Relaxed structures: Fm-3m Cu(110) on I-42d CdSnP2(110)

11 cells of Cu(110) on 2 of CdSnP2(110), with [3-3-2] along [1-10]; the film is strained by −0.1% and −2.3% in the plane and +1.4% along its normal. The learned potential PET-MAD placed the film on the substrate, for up to three pairs of terminations. DFT then relaxed up to 6 Å on each side of the interface, with the rest of the substrate held and the rest of the film rigid, and the same atoms of each slab alone.

The interface (Cd22Cu110P44Sn22), relaxed in r2SCAN+rVV10:
198
Lattice="4.8981 6.7749 0 -9.371 6.7749 0 0 0 48" pbc="T T F"
P -4.746 6.079 6.832
P 2.388 6.079 6.832
P -0.136 2.598 7.105
P -2.372 9.373 7.105
Cd -4.974 3.69 7.606
Cd 2.161 3.69 7.606
Sn -2.649 6.942 7.629
Sn 4.486 6.942 7.629
Cd -5.749 6.757 9.142
Cd 1.385 6.757 9.142
P -3.514 2.551 9.34
Sn -1.154 3.425 9.258
P -8.188 5.945 9.254
P -1.054 5.945 9.254
P -5.75 9.326 9.34
Sn -3.391 10.2 9.258
P 0.04 2.584 11.335
P -2.197 9.359 11.335
Cd -0.013 0.014 11.401
Sn 2.427 3.386 11.39
P -4.672 5.911 11.368
P 2.462 5.911 11.368
Cd -2.25 6.789 11.401
Sn 0.19 10.161 11.39
P -5.77 9.289 13.426
P 1.365 9.289 13.426
Cd -1.118 3.388 13.459
P -8.18 5.955 13.492
P -1.046 5.955 13.492
Sn -5.804 6.775 13.459
Sn 1.331 6.775 13.459
Cd -3.355 10.162 13.459
Sn 0 0 15.549
Cd -4.686 3.388 15.549
Cd 2.449 3.387 15.549
P -4.613 5.955 15.516
P 2.521 5.955 15.516
Sn -2.237 6.775 15.549
P 0.034 2.514 15.582
P -2.203 9.289 15.582
Sn -1.118 3.388 17.639
P -1.084 5.902 17.606
Cd -5.804 6.775 17.639
Cd 1.331 6.775 17.639
Sn -3.355 10.162 17.639
P -3.321 12.676 17.606
P -3.495 2.567 17.672
P -5.731 9.342 17.672
Cd 0 0 19.729
P 0.072 2.567 19.696
Sn -4.686 3.388 19.729
Sn 2.449 3.387 19.729
Cd -2.237 6.775 19.729
P -2.164 9.342 19.696
P -4.652 5.902 19.762
P 2.483 5.901 19.762
Cd -1.118 3.388 21.819
Sn -5.804 6.775 21.819
Sn 1.331 6.775 21.819
P -5.77 9.289 21.786
P 1.365 9.289 21.786
Cd -3.355 10.162 21.819
P -8.18 5.955 21.852
P -1.046 5.955 21.852
Cd 2.365 3.476 23.787
P 0.021 2.483 23.909
P -4.588 5.919 23.885
P 2.51 6.003 23.941
Sn -2.238 6.827 23.895
P -2.237 9.332 23.943
Cd 0.179 10.13 23.867
Sn -4.454 13.525 23.933
P -5.776 9.295 25.777
Sn -1.283 3.37 25.85
P -1.011 5.861 25.869
P 1.282 9.289 25.996
Sn -3.433 10.116 26.027
P -3.269 12.655 26.002
Cd -5.695 6.735 26.051
Cd 1.458 6.72 26.225
Sn -6.955 9.915 27.878
P -0.069 2.786 27.956
Sn -4.824 3.592 28.002
P -2.209 9.129 28
Cd -8.81 6.919 28.231
Cd -1.646 6.325 28.256
P 2.114 5.714 28.613
P -5.109 6.445 28.648
Cu -0.064 4.469 29.666
Cu -3.328 7.705 29.661
Cu -3.555 5.1 29.814
Cu 0.514 6.929 29.835
Cu -6.375 8.224 29.802
Cu -0.701 2.024 29.937
Cu -6.959 5.758 29.861
Cu -2.713 10.123 29.915
Cu 3.752 6.363 30.019
Cu -5.924 10.704 30.001
Cu 1.012 9.362 30.068
Cu -1.576 6.07 30.98
Cu -1.1 8.489 31.029
Cu 1.392 2.941 31.129
Cu -5.517 4.175 31.147
Cu -8.451 7.287 31.09
Cu -2.021 3.643 31.155
Cu 1.825 5.39 31.187
Cu -5.01 6.654 31.159
Cu -4.547 9.155 31.23
Cu -4.022 11.657 31.192
Cu 2.359 7.881 31.296
Cu -0.566 2.048 32.423
Cu -0.102 4.519 32.386
Cu -3.522 5.124 32.406
Cu -6.968 5.746 32.434
Cu 0.342 6.988 32.405
Cu -3.031 7.592 32.355
Cu -6.507 8.203 32.414
Cu -2.551 10.057 32.409
Cu 3.848 6.356 32.495
Cu 0.866 9.448 32.48
Cu -6.008 10.687 32.47
Cu 1.387 2.979 33.683
Cu -2.05 3.583 33.706
Cu -5.497 4.218 33.702
Cu 1.851 5.46 33.691
Cu -1.581 6.051 33.658
Cu -5.002 6.673 33.678
Cu -8.457 7.279 33.692
Cu -1.105 8.522 33.68
Cu -4.516 9.127 33.72
Cu -4.025 11.59 33.728
Cu 2.343 7.901 33.75
Cu -0.563 2.049 34.965
Cu -0.093 4.516 34.959
Cu -3.531 5.134 34.965
Cu -6.971 5.753 34.978
Cu 3.843 6.36 34.986
Cu 0.371 6.981 34.969
Cu -3.045 7.584 34.962
Cu -6.497 8.218 34.965
Cu 0.866 9.449 34.986
Cu -2.558 10.054 34.975
Cu -6.022 10.676 34.973
Cu 1.392 2.976 36.247
Cu -2.054 3.592 36.247
Cu -5.501 4.208 36.247
Cu 1.876 5.44 36.247
Cu -1.57 6.056 36.247
Cu -5.017 6.672 36.247
Cu -8.463 7.288 36.247
Cu 2.36 7.903 36.247
Cu -1.086 8.519 36.247
Cu -4.533 9.135 36.247
Cu -4.049 11.599 36.247
Cu -0.574 2.052 37.502
Cu -0.09 4.516 37.502
Cu -3.536 5.132 37.502
Cu -6.982 5.748 37.502
Cu 3.841 6.364 37.502
Cu 0.394 6.979 37.502
Cu -3.052 7.595 37.502
Cu -6.498 8.211 37.502
Cu 0.878 9.443 37.502
Cu -2.568 10.059 37.502
Cu -6.014 10.675 37.502
Cu 1.393 2.979 38.758
Cu -2.054 3.595 38.758
Cu -5.5 4.211 38.758
Cu 1.877 5.443 38.758
Cu -1.57 6.059 38.758
Cu -5.016 6.675 38.758
Cu -8.462 7.29 38.758
Cu 2.361 7.906 38.758
Cu -1.086 8.522 38.758
Cu -4.532 9.138 38.758
Cu -4.048 11.602 38.758
Cu -0.574 2.052 40.059
Cu -0.09 4.515 40.059
Cu -3.537 5.131 40.059
Cu -6.983 5.747 40.059
Cu 3.84 6.363 40.059
Cu 0.393 6.979 40.059
Cu -3.053 7.595 40.059
Cu -6.499 8.211 40.059
Cu 0.877 9.443 40.059
Cu -2.569 10.059 40.059
Cu -6.015 10.675 40.059
Cu 1.39 2.974 41.225
Cu -2.057 3.59 41.225
Cu -5.503 4.206 41.225
Cu 1.874 5.438 41.225
Cu -1.573 6.054 41.225
Cu -5.019 6.67 41.225
Cu -8.465 7.285 41.225
Cu 2.357 7.901 41.225
Cu -1.089 8.517 41.225
Cu -4.535 9.133 41.225
Cu -4.051 11.597 41.225

The strained slab of Fm-3m Cu(110) alone (Cu110), relaxed in r2SCAN+rVV10:
110
Lattice="4.8981 6.7749 0 -9.371 6.7749 0 0 0 25.6" pbc="T T F"
Cu -0.573 2.053 7.146
Cu -0.09 4.516 7.147
Cu -3.536 5.132 7.147
Cu -6.982 5.747 7.146
Cu 3.842 6.364 7.146
Cu 0.394 6.979 7.147
Cu -3.053 7.595 7.148
Cu -6.497 8.211 7.147
Cu 0.878 9.443 7.146
Cu -2.569 10.059 7.147
Cu -6.013 10.675 7.146
Cu 1.393 2.977 8.309
Cu -2.055 3.592 8.31
Cu -5.501 4.208 8.31
Cu 1.877 5.44 8.309
Cu -1.571 6.056 8.311
Cu -5.018 6.672 8.312
Cu -8.463 7.288 8.309
Cu 2.36 7.904 8.309
Cu -1.087 8.52 8.31
Cu -4.533 9.135 8.311
Cu -4.049 11.599 8.31
Cu -0.573 2.053 9.629
Cu -0.088 4.517 9.63
Cu -3.536 5.133 9.63
Cu -6.982 5.749 9.63
Cu 3.841 6.365 9.629
Cu 0.395 6.98 9.63
Cu -3.052 7.596 9.631
Cu -6.498 8.213 9.63
Cu 0.878 9.444 9.629
Cu -2.567 10.06 9.63
Cu -6.014 10.676 9.63
Cu 1.392 2.977 10.886
Cu -2.054 3.593 10.886
Cu -5.5 4.209 10.886
Cu 1.876 5.441 10.886
Cu -1.57 6.056 10.886
Cu -5.017 6.673 10.886
Cu -8.463 7.288 10.886
Cu 2.36 7.904 10.885
Cu -1.086 8.52 10.886
Cu -4.533 9.136 10.886
Cu -4.049 11.599 10.886
Cu -0.573 2.053 12.161
Cu -0.089 4.516 12.161
Cu -3.535 5.132 12.161
Cu -6.982 5.748 12.161
Cu 3.841 6.364 12.161
Cu 0.395 6.98 12.161
Cu -3.051 7.596 12.161
Cu -6.498 8.212 12.161
Cu 0.879 9.444 12.161
Cu -2.567 10.059 12.161
Cu -6.014 10.675 12.161
Cu 1.392 2.976 13.433
Cu -2.054 3.592 13.433
Cu -5.5 4.208 13.433
Cu 1.876 5.44 13.433
Cu -1.57 6.056 13.433
Cu -5.017 6.672 13.433
Cu -8.463 7.288 13.433
Cu 2.36 7.904 13.433
Cu -1.086 8.52 13.433
Cu -4.533 9.135 13.433
Cu -4.049 11.599 13.433
Cu -0.573 2.053 14.688
Cu -0.089 4.516 14.688
Cu -3.536 5.132 14.688
Cu -6.982 5.748 14.688
Cu 3.841 6.364 14.688
Cu 0.394 6.98 14.688
Cu -3.052 7.596 14.688
Cu -6.498 8.211 14.688
Cu 0.878 9.443 14.688
Cu -2.568 10.059 14.688
Cu -6.014 10.675 14.688
Cu 1.393 2.979 15.944
Cu -2.053 3.595 15.944
Cu -5.5 4.211 15.944
Cu 1.877 5.443 15.944
Cu -1.57 6.059 15.944
Cu -5.016 6.675 15.944
Cu -8.462 7.291 15.944
Cu 2.361 7.907 15.944
Cu -1.086 8.523 15.944
Cu -4.532 9.138 15.944
Cu -4.048 11.602 15.944
Cu -0.574 2.052 17.244
Cu -0.09 4.516 17.244
Cu -3.537 5.131 17.244
Cu -6.983 5.747 17.244
Cu 3.84 6.363 17.244
Cu 0.394 6.979 17.244
Cu -3.053 7.595 17.244
Cu -6.499 8.211 17.244
Cu 0.877 9.443 17.244
Cu -2.569 10.059 17.244
Cu -6.015 10.675 17.244
Cu 1.39 2.974 18.41
Cu -2.056 3.59 18.41
Cu -5.503 4.206 18.41
Cu 1.874 5.438 18.41
Cu -1.573 6.054 18.41
Cu -5.019 6.67 18.41
Cu -8.465 7.286 18.41
Cu 2.358 7.902 18.41
Cu -1.089 8.518 18.41
Cu -4.535 9.133 18.41
Cu -4.051 11.597 18.41
